Relaxed crystal structures

LuNi4 (P3112), relaxed in r2SCAN:
{"group": "P3_112", "cell": {"a": 4.776, "c": 29.729}, "sites": [["Lu", "3a", 0.1157, 0.8843, "1/3"], ["Lu", "6c", 0.1151, 0.2337, 0.5482], ["Ni", "3a", 0.4486, 0.5514, "1/3"], ["Ni", "3a", 0.7833, 0.2167, "1/3"], ["Ni", "6c", 0.102, 0.5399, 0.1349], ["Ni", "6c", 0.1152, 0.3846, 0.4], ["Ni", "6c", 0.1133, 0.3859, 0.2675], ["Ni", "6c", 0.4471, 0.2172, 0.8651], ["Ni", "6c", 0.6162, 0.2284, 0.6009]]}

Lu2Ni17 (P63/mmc), relaxed in r2SCAN:
{"group": "P6_3/mmc", "cell": {"a": 8.172, "c": 7.901}, "sites": [["Lu", "2b", 0, 0, 0.25], ["Lu", "2d", "1/3", "2/3", 0.75], ["Ni", "4f", "1/3", "2/3", 0.1019], ["Ni", "6g", 0.5, 0, 0], ["Ni", "12j", 0.3274, 0.9566, 0.25], ["Ni", "12k", 0.1653, 0.3306, 0.978]]}

LuNi (Pnma), relaxed in r2SCAN:
{"group": "Pnma", "cell": {"a": 6.904, "b": 4.015, "c": 5.314}, "sites": [["Lu", "4c", 0.1796, 0.25, 0.1316], ["Ni", "4c", 0.0359, 0.25, 0.6251]]}

LuNi (Cmcm), relaxed in r2SCAN:
{"group": "Cmcm", "cell": {"a": 3.672, "b": 9.99, "c": 4.014}, "sites": [["Lu", "4c", 0, 0.1411, 0.25], ["Ni", "4c", 0, 0.4285, 0.25]]}

LuNi (I41/amd), relaxed in r2SCAN:
{"group": "I4_1/amd", "origin": 2, "cell": {"a": 3.83, "c": 20.183}, "sites": [["Lu", "8e", 0, 0.25, 0.1787], ["Ni", "8e", 0, 0.25, 0.0353]]}

Lu3Ni2 (C2/m), relaxed in r2SCAN:
{"group": "C2/m", "cell": {"a": 12.987, "b": 3.538, "c": 9.258, "beta": 104.85}, "sites": [["Lu", "4i", 0.1321, 0, 0.9952], ["Lu", "4i", 0.4043, 0, 0.3298], ["Lu", "4i", 0.1449, 0, 0.3654], ["Ni", "4i", 0.5353, 0, 0.145], ["Ni", "4i", 0.7447, 0, 0.2245]]}

LuNi (Pm-3m), relaxed in r2SCAN:
{"group": "Pm-3m", "cell": {"a": 3.273}, "sites": [["Lu", "1a", 0, 0, 0], ["Ni", "1b", 0.5, 0.5, 0.5]]}
